Relaxed structures: P42/nmc ZrO2(001) on I41/amd BaCu2O2(001)

5 cells of ZrO2(001) on 2 of BaCu2O2(001), with [2-10] along [110]; the film is strained by +0.1% and +0.1% in the plane and +0.1% along its normal. The learned potential PET-MAD placed the film on the substrate, for up to three pairs of terminations. DFT then relaxed up to 6 Å on each side of the interface, with the rest of the substrate held and the rest of the film rigid, and the same atoms of each slab alone.

The strained slab of P42/nmc ZrO2(001) alone (70 O and 35 Zr atoms), relaxed in r2SCAN+rVV10:
105
Lattice="5.6927 5.6927 0 -5.6927 5.6927 0 0 0 30.72" pbc="T T F"
O 1.14 3.4 6.563
O -2.277 4.539 6.563
O 2.277 6.816 6.562
O -1.138 7.955 6.562
O 0 11.37 6.562
Zr 0.57 1.691 7.5
Zr 1.709 5.107 7.5
Zr -1.707 6.246 7.5
Zr 2.847 8.523 7.5
Zr -0.569 9.661 7.5
O -1.136 2.268 8.433
O 3.418 4.543 8.434
O 0.003 5.681 8.434
O -3.413 6.82 8.434
O 1.141 9.098 8.434
O 1.14 3.399 9.169
O -2.277 4.538 9.169
O 2.278 6.817 9.169
O -1.138 7.953 9.168
O 0.001 11.371 9.168
Zr -0.577 3.943 10.14
Zr -3.994 5.081 10.141
Zr 3.977 6.22 10.142
Zr 0.562 7.358 10.141
Zr -2.854 8.496 10.141
O -1.145 2.237 11.143
O 3.408 4.514 11.143
O -0.007 5.653 11.143
O -3.424 6.791 11.143
O 1.131 9.068 11.143
O 1.131 3.374 11.745
O -2.285 4.512 11.745
O 2.27 6.789 11.745
O -1.147 7.928 11.745
O -0.008 11.343 11.745
Zr 0.564 1.665 12.757
Zr 1.702 5.08 12.757
Zr -1.714 6.219 12.757
Zr 2.841 8.496 12.757
Zr -0.575 9.634 12.757
O -1.143 2.236 13.795
O 3.411 4.513 13.795
O -0.005 5.652 13.795
O -3.421 6.79 13.795
O 1.134 9.067 13.795
O 1.135 3.374 14.323
O -2.281 4.513 14.323
O 2.273 6.79 14.323
O -1.142 7.928 14.323
O -0.004 11.344 14.323
Zr -0.575 3.941 15.361
Zr -3.991 5.079 15.361
Zr 3.979 6.218 15.361
Zr 0.563 7.357 15.361
Zr -2.852 8.495 15.361
O -1.144 2.234 16.399
O 3.41 4.511 16.399
O -0.006 5.65 16.399
O -3.421 6.788 16.399
O 1.133 9.065 16.399
O 1.131 3.373 16.926
O -2.285 4.511 16.926
O 2.27 6.788 16.926
O -1.146 7.927 16.926
O -0.007 11.343 16.926
Zr 0.564 1.665 17.964
Zr 1.702 5.08 17.964
Zr -1.714 6.219 17.964
Zr 2.841 8.496 17.964
Zr -0.575 9.634 17.964
O -1.142 2.241 18.969
O 3.412 4.518 18.969
O -0.003 5.656 18.969
O -3.419 6.795 18.969
O 1.135 9.072 18.969
O 1.133 3.375 19.58
O -2.283 4.514 19.58
O 2.271 6.791 19.58
O -1.144 7.929 19.58
O -0.006 11.345 19.58
Zr -0.582 3.932 20.582
Zr -3.997 5.071 20.582
Zr 3.972 6.209 20.582
Zr 0.557 7.348 20.582
Zr -2.859 8.486 20.582
O -1.132 2.221 21.551
O 3.422 4.498 21.551
O 0.007 5.636 21.551
O -3.409 6.775 21.551
O 1.145 9.052 21.551
O 1.15 3.357 22.288
O -2.265 4.495 22.288
O 2.289 6.772 22.288
O -1.127 7.911 22.288
O 0.012 11.326 22.288
Zr 0.581 1.649 23.221
Zr 1.719 5.064 23.221
Zr -1.696 6.203 23.221
Zr 2.858 8.48 23.221
Zr -0.558 9.618 23.221
O -1.128 2.218 24.166
O 3.426 4.495 24.166
O 0.01 5.633 24.166
O -3.405 6.772 24.166
O 1.149 9.049 24.166
